Relaxed structures: Mg0.125Zn0.875O/Cd0.0625Zn0.9375O on GaN(0001)

Each layer is strained to the substrate's lattice, and an alloy is one quasirandom cell.

A superlattice of the two layers (Cd2Mg4O48Zn42), relaxed in r2SCAN:
96
Lattice="6.364 0 0 -3.182 5.5114 0 0 0 31.9386" pbc="T T T"
O 3.182 3.672 0.609
O 1.598 0.91 0.678
O 4.766 0.91 0.678
O 0 3.676 0.686
Mg 0 1.827 1.291
Zn 3.182 1.842 1.34
Zn -1.6 4.587 1.346
Zn 1.6 4.587 1.346
O 0 1.854 3.247
O 3.182 1.84 3.297
O -1.583 4.583 3.302
O 1.583 4.583 3.302
Zn 1.573 0.921 3.955
Zn 4.792 0.921 3.955
Mg 0 3.665 3.955
Zn 3.182 3.68 3.978
O 1.587 0.919 5.917
O 4.777 0.919 5.917
O 0 3.671 5.902
O 3.182 3.676 5.936
Zn 0 1.843 6.611
Zn 3.182 1.833 6.599
Zn -1.582 4.591 6.605
Zn 1.582 4.591 6.605
O 0 1.837 8.569
O 3.182 1.834 8.558
O -1.587 4.593 8.562
O 1.587 4.593 8.562
Zn 1.595 0.916 9.246
Zn 4.77 0.916 9.246
Zn 3.182 3.674 9.232
Zn 0 3.676 9.253
O 1.579 0.923 11.204
O 4.785 0.923 11.204
O 0 3.655 11.212
O 3.182 3.673 11.186
Mg 0 1.829 11.876
Zn 3.182 1.834 11.866
Zn -1.591 4.594 11.87
Zn 1.592 4.594 11.87
O 0 1.862 13.827
O 3.182 1.855 13.824
O -1.592 4.584 13.829
O 1.592 4.584 13.829
Zn 1.587 0.918 14.489
Zn 4.778 0.918 14.489
Mg 0 3.692 14.494
Zn 3.182 3.685 14.536
O 1.685 0.865 16.437
O 4.679 0.865 16.437
O 0 3.784 16.427
O 3.182 3.678 16.525
Zn 3.182 1.836 17.198
Zn -1.583 4.594 17.203
Zn 1.583 4.594 17.203
Cd 0 1.842 17.334
O 3.182 1.831 19.179
O -1.584 4.599 19.183
O 1.584 4.599 19.183
O 0 1.84 19.479
Zn 3.182 3.676 19.862
Zn 1.634 0.897 19.958
Zn 4.73 0.897 19.958
Zn 0 3.726 19.959
O 3.182 3.675 21.832
O 1.607 0.911 21.914
O 4.757 0.911 21.914
O 0 3.693 21.916
Zn 0 1.838 22.551
Zn 3.182 1.86 22.584
Zn -1.61 4.583 22.583
Zn 1.61 4.583 22.583
O 0 1.837 24.53
O 3.182 1.858 24.537
O -1.609 4.583 24.537
O 1.609 4.583 24.537
Zn 1.597 0.915 25.199
Zn 4.767 0.915 25.199
Zn 0 3.681 25.199
Zn 3.182 3.674 25.271
O 1.686 0.862 27.145
O 4.678 0.862 27.145
O 0 3.783 27.144
O 3.182 3.674 27.244
Zn 3.182 1.83 27.91
Zn -1.585 4.595 27.911
Zn 1.585 4.595 27.911
Cd 0 1.837 28.041
O 3.182 1.828 29.889
O -1.584 4.592 29.891
O 1.584 4.592 29.891
O 0 1.834 30.19
Zn 3.182 3.672 30.574
Zn 1.637 0.888 30.664
Zn 4.726 0.888 30.664
Zn 0 3.724 30.671

A superlattice of the two layers (CdMg3O48Zn44), relaxed in r2SCAN:
96
Lattice="6.364 0 0 -3.182 5.5114 0 0 0 31.9386" pbc="T T T"
O 0 1.85 0.626
O 3.182 1.841 0.651
O -1.585 4.582 0.653
O 1.584 4.582 0.653
Zn 1.579 0.916 1.315
Zn 4.785 0.916 1.315
Mg 0 3.669 1.313
Zn 3.182 3.681 1.342
O 1.588 0.917 3.287
O 4.776 0.917 3.287
O 0 3.671 3.269
O 3.182 3.675 3.305
Zn 0 1.842 3.984
Zn 3.182 1.832 3.976
Zn -1.582 4.59 3.981
Zn 1.582 4.59 3.981
O 0 1.838 5.948
O 3.182 1.836 5.942
O -1.588 4.591 5.945
O 1.588 4.591 5.945
Zn 1.594 0.916 6.63
Zn 4.77 0.916 6.63
Zn 0 3.676 6.641
Zn 3.182 3.674 6.625
O 1.58 0.922 8.594
O 4.784 0.922 8.594
O 0 3.656 8.605
O 3.182 3.674 8.59
Mg 0 1.828 9.265
Zn 3.182 1.829 9.267
Zn -1.588 4.596 9.275
Zn 1.588 4.596 9.275
O 3.182 1.838 11.234
O 0 1.856 11.218
O -1.579 4.589 11.241
O 1.579 4.589 11.241
Zn 1.578 0.921 11.913
Zn 4.786 0.921 11.913
Mg 0 3.673 11.911
Zn 3.182 3.683 11.913
O 1.589 0.921 13.878
O 4.775 0.921 13.878
O 0 3.676 13.861
O 3.182 3.677 13.878
Zn 0 1.846 14.562
Zn 3.182 1.838 14.559
Zn -1.586 4.593 14.564
Zn 1.586 4.593 14.564
O 0 1.84 16.523
O 3.182 1.836 16.523
O -1.588 4.596 16.525
O 1.588 4.596 16.525
Zn 1.59 0.922 17.212
Zn 4.774 0.922 17.212
Zn 0 3.674 17.215
Zn 3.182 3.676 17.202
O 1.59 0.921 19.176
O 4.774 0.921 19.176
O 0 3.675 19.178
O 3.182 3.675 19.161
Zn 0 1.838 19.864
Zn 3.182 1.844 19.855
Zn -1.596 4.592 19.855
Zn 1.596 4.592 19.855
O 0 1.838 21.836
O 3.182 1.853 21.817
O -1.604 4.586 21.817
O 1.604 4.586 21.817
Zn 1.6 0.914 22.495
Zn 4.764 0.914 22.495
Zn 0 3.686 22.494
Zn 3.182 3.675 22.549
O 1.687 0.864 24.445
O 4.677 0.864 24.445
O 0 3.787 24.445
O 3.182 3.675 24.534
Zn 3.182 1.833 25.215
Zn -1.587 4.595 25.216
Zn 1.587 4.595 25.216
Cd 0 1.839 25.344
O 3.182 1.832 27.204
O -1.585 4.596 27.205
O 1.585 4.596 27.205
O 0 1.838 27.496
Zn 3.182 3.674 27.9
Zn 1.633 0.895 27.984
Zn 4.731 0.895 27.984
Zn 0 3.724 27.989
O 1.607 0.909 29.945
O 4.757 0.909 29.945
O 3.182 3.673 29.881
O 0 3.693 29.951
Zn 0 1.833 30.588
Zn 3.182 1.851 30.628
Zn -1.608 4.587 30.63
Zn 1.608 4.587 30.63
